Relaxed structures: Li2O

In Li2O, one Li atom in 32 (4-fold site) was replaced by Hf or Ir. All runs used one cell of 48 atoms, in which the atoms and the lattice relaxed.

Li2O (Pnma), relaxed in r2SCAN0+SOC:
{"group": "Pnma", "cell": {"a": 5.015, "b": 3.063, "c": 5.762}, "sites": [["Li", "4c", 0.0115, 0.25, 0.1599], ["Li", "4c", 0.1414, 0.25, 0.5797], ["O", "4c", 0.2456, 0.75, 0.4001]]}

Ir substituting for Li (4-fold site) in Li2O (Pnma), 1 in 32, relaxed in HSE06 (doubtful: the result may have an error that comes from the set-up or the analysis):
48
Lattice="-5.1111 0 -5.7274 5.485 0 -6.0525 5.2981 -6.2423 -0.1625" pbc="T T T"
Li 2.883 -3.912 -9.796
Li 2.651 -1.185 -9.759
Li 6.136 -5.462 -9.661
O 4.192 -2.439 -9.46
O 4.141 -5.462 -9.445
Li 0.892 -2.402 -9.318
Li 4.843 -3.949 -8.578
Li -0.455 -0.733 -8.415
Li 7.861 -5.462 -8.264
O 1.427 -0.777 -8.33
O 1.535 -3.83 -8.235
Li 3.197 -5.462 -7.826
Li 3.136 -2.637 -7.81
Li 5.694 -5.462 -7.165
Li 5.863 -2.198 -7.147
Li 0.565 -2.483 -6.984
Li 7.635 -3.834 -6.733
O 4.16 -1.095 -6.672
O 4.155 -4.139 -6.631
Li 2.337 -0.848 -6.57
O -1.138 -3.587 -6.509
O -1.143 -0.543 -6.469
Li 1.999 -4.176 -6.287
Li -3.3 -0.506 -6.125
O 7.115 -5.462 -5.85
Li 8.978 -5.462 -5.568
Li 5.87 -3.993 -5.474
Li 3.702 -2.528 -5.476
O 6.838 -2.305 -5.482
O 0.877 -5.462 -5.435
O 1.54 -2.377 -5.32
Li -1.596 -2.153 -5.313
Li 5.385 -0.901 -5.292
Li 0.572 -0.689 -5.312
Li 0.087 -3.781 -5.13
Ir 3.996 -5.462 -5.017
Li 2.464 -3.497 -3.869
Li 2.696 -0.77 -3.906
O 4.005 -2.243 -3.57
Li 0.705 -2.28 -3.428
Li 6.083 -5.462 -3.274
O 4.008 -5.462 -3.109
Li 4.49 -3.758 -2.602
O 1.24 -3.905 -2.44
Li -0.808 -0.924 -2.44
O 1.348 -0.852 -2.345
Li 2.949 -2.045 -1.92
Li 4.916 -5.462 -1.186

Ir substituting for Li (4-fold site) in Li2O (Pnma), 1 in 32, relaxed in PBEsol (doubtful: the result may have an error that comes from the set-up or the analysis):
48
Lattice="-5.1327 0 -5.7563 5.469 0 -6.0482 5.3009 -6.2307 -0.1459" pbc="T T T"
Li 2.866 -3.924 -9.849
Li 2.625 -1.13 -9.779
Li 6.139 -5.452 -9.635
O 4.133 -5.452 -9.474
O 4.171 -2.437 -9.479
Li 0.878 -2.402 -9.334
Li 4.812 -3.943 -8.568
Li -0.489 -0.73 -8.422
O 1.412 -0.79 -8.31
Li 7.866 -5.452 -8.184
O 1.495 -3.849 -8.247
Li 3.116 -5.452 -7.869
Li 3.065 -2.606 -7.852
Li 5.669 -5.452 -7.137
Li 5.83 -2.187 -7.137
Li 0.529 -2.486 -6.991
Li 7.61 -3.81 -6.685
O 4.143 -1.078 -6.674
O 4.129 -4.135 -6.646
O -1.158 -3.595 -6.528
Li 2.309 -0.863 -6.539
O -1.172 -0.538 -6.5
Li 1.994 -4.163 -6.271
Li -3.307 -0.51 -6.125
O 7.101 -5.452 -5.79
Li 9.012 -5.452 -5.607
Li 3.683 -2.536 -5.481
O 6.829 -2.297 -5.468
O 0.874 -5.452 -5.418
Li 5.831 -3.969 -5.448
O 1.528 -2.376 -5.322
Li -1.618 -2.137 -5.335
Li 0.53 -0.704 -5.302
Li 5.345 -0.896 -5.25
Li 0.045 -3.777 -5.104
Ir 3.965 -5.452 -5.033
Li 2.457 -3.543 -3.876
Li 2.697 -0.749 -3.947
O 4.003 -2.236 -3.577
Li 6.083 -5.452 -3.36
Li 0.709 -2.271 -3.431
O 3.973 -5.452 -3.129
Li 4.483 -3.758 -2.608
Li -0.817 -0.915 -2.462
O 1.244 -3.883 -2.408
O 1.327 -0.824 -2.344
Li 2.897 -2.067 -1.95
Li 5.047 -5.452 -1.217

Ir substituting for Li (4-fold site) in Li2O (Pnma), 1 in 32, relaxed in r2SCAN (doubtful: the result may have an error that comes from the set-up or the analysis):
48
Lattice="-5.1183 0 -5.7431 5.4764 0 -6.0546 5.2974 -6.2371 -0.1557" pbc="T T T"
Li 2.874 -3.916 -9.834
Li 2.645 -1.152 -9.771
Li 6.141 -5.458 -9.651
O 4.14 -5.458 -9.466
O 4.185 -2.434 -9.474
Li 0.889 -2.403 -9.331
Li 4.826 -3.945 -8.581
Li -0.471 -0.733 -8.425
O 1.42 -0.784 -8.324
Li 7.861 -5.458 -8.21
O 1.515 -3.842 -8.246
Li 3.149 -5.458 -7.857
Li 3.103 -2.623 -7.834
Li 5.678 -5.458 -7.166
Li 5.84 -2.199 -7.146
Li 0.543 -2.479 -6.99
O 4.142 -4.129 -6.653
Li 7.62 -3.819 -6.714
O 4.152 -1.083 -6.673
Li 2.322 -0.859 -6.559
O -1.145 -3.595 -6.518
O -1.156 -0.549 -6.497
Li 1.997 -4.167 -6.284
Li -3.3 -0.51 -6.129
O 7.108 -5.458 -5.837
Li 8.995 -5.458 -5.596
Li 5.849 -3.989 -5.469
Li 3.689 -2.532 -5.481
O 6.835 -2.304 -5.48
O 0.881 -5.458 -5.427
O 1.537 -2.374 -5.324
Li -1.608 -2.146 -5.325
Li 5.367 -0.9 -5.271
Li 0.551 -0.689 -5.313
Li 0.069 -3.778 -5.115
Ir 3.98 -5.458 -5.025
Li 2.466 -3.526 -3.872
Li 2.695 -0.762 -3.935
O 4.006 -2.244 -3.575
Li 0.71 -2.275 -3.432
Li 6.072 -5.458 -3.318
O 3.988 -5.458 -3.109
Li 4.492 -3.759 -2.601
O 1.241 -3.894 -2.425
Li -0.806 -0.919 -2.446
O 1.336 -0.836 -2.347
Li 2.924 -2.055 -1.935
Li 4.978 -5.458 -1.2

Ir substituting for Li (4-fold site) in Li2O (Pnma), 1 in 32, relaxed in r2SCAN+SOC (doubtful: the result may have an error that comes from the set-up or the analysis):
48
Lattice="-5.1189 0 -5.7414 5.4801 0 -6.0555 5.2995 -6.2403 -0.157" pbc="T T T"
Li 2.877 -3.916 -9.832
Li 2.647 -1.156 -9.77
Li 6.146 -5.46 -9.654
O 4.144 -5.46 -9.465
O 4.188 -2.434 -9.473
Li 0.891 -2.404 -9.33
Li 4.831 -3.947 -8.583
Li -0.469 -0.734 -8.426
O 1.421 -0.783 -8.327
Li 7.865 -5.46 -8.211
O 1.519 -3.842 -8.246
Li 3.158 -5.46 -7.855
Li 3.11 -2.627 -7.832
Li 5.682 -5.46 -7.17
Li 5.841 -2.204 -7.146
Li 0.541 -2.476 -6.989
O 4.147 -4.125 -6.655
Li 7.624 -3.82 -6.718
O 4.155 -1.081 -6.672
Li 2.324 -0.86 -6.561
O -1.144 -3.599 -6.515
O -1.153 -0.555 -6.498
Li 1.998 -4.167 -6.289
Li -3.302 -0.513 -6.132
O 7.111 -5.46 -5.843
Li 8.995 -5.46 -5.596
Li 5.855 -3.991 -5.47
Li 3.693 -2.531 -5.481
O 6.838 -2.306 -5.482
O 0.887 -5.46 -5.43
O 1.539 -2.374 -5.325
Li -1.606 -2.15 -5.324
Li 5.373 -0.898 -5.273
Li 0.556 -0.689 -5.313
Li 0.073 -3.782 -5.116
Ir 3.982 -5.46 -5.023
Li 2.467 -3.524 -3.872
Li 2.697 -0.764 -3.933
O 4.008 -2.246 -3.575
Li 0.71 -2.276 -3.432
Li 6.077 -5.46 -3.313
O 3.991 -5.46 -3.106
Li 4.494 -3.761 -2.601
O 1.241 -3.897 -2.428
Li -0.805 -0.919 -2.444
O 1.338 -0.839 -2.348
Li 2.93 -2.053 -1.933
Li 4.971 -5.46 -1.197

Ir substituting for Li (4-fold site) in Li2O (Pnma), 1 in 32, relaxed in r2SCAN0+SOC (doubtful: the result may have an error that comes from the set-up or the analysis):
48
Lattice="-5.0788 0 -5.6993 5.4269 0 -6.002 5.2529 -6.1915 -0.1513" pbc="T T T"
Li 2.845 -3.888 -9.757
Li 2.618 -1.153 -9.684
Li 6.09 -5.418 -9.563
O 4.105 -5.418 -9.39
O 4.146 -2.41 -9.396
Li 0.874 -2.386 -9.253
Li 4.777 -3.913 -8.507
Li -0.476 -0.73 -8.355
O 1.402 -0.778 -8.253
O 1.496 -3.814 -8.18
Li 7.799 -5.418 -8.129
Li 3.119 -5.418 -7.79
Li 3.073 -2.612 -7.765
Li 5.626 -5.418 -7.118
Li 5.773 -2.187 -7.081
Li 0.52 -2.456 -6.93
Li 7.549 -3.794 -6.66
O 4.101 -4.086 -6.601
O 4.114 -1.058 -6.606
O -1.139 -3.586 -6.454
Li 2.296 -0.85 -6.508
O -1.152 -0.558 -6.449
Li 1.973 -4.126 -6.244
Li -3.28 -0.518 -6.093
O 7.036 -5.418 -5.781
Li 8.915 -5.418 -5.557
O 0.894 -5.418 -5.38
Li 5.797 -3.954 -5.431
Li 3.652 -2.502 -5.439
O 6.775 -2.286 -5.432
O 1.522 -2.357 -5.28
Li -1.601 -2.141 -5.287
Li 0.545 -0.69 -5.279
Li 5.322 -0.885 -5.212
Li 0.069 -3.759 -5.061
Ir 3.943 -5.418 -4.985
Li 2.671 -0.755 -3.907
Li 2.444 -3.49 -3.833
O 3.972 -2.233 -3.546
Li 0.7 -2.258 -3.403
Li 6.022 -5.418 -3.292
O 3.955 -5.418 -3.082
Li 4.455 -3.736 -2.568
O 1.228 -3.866 -2.403
Li -0.797 -0.907 -2.416
O 1.322 -0.829 -2.329
Li 2.899 -2.031 -1.914
Li 4.942 -5.418 -1.184
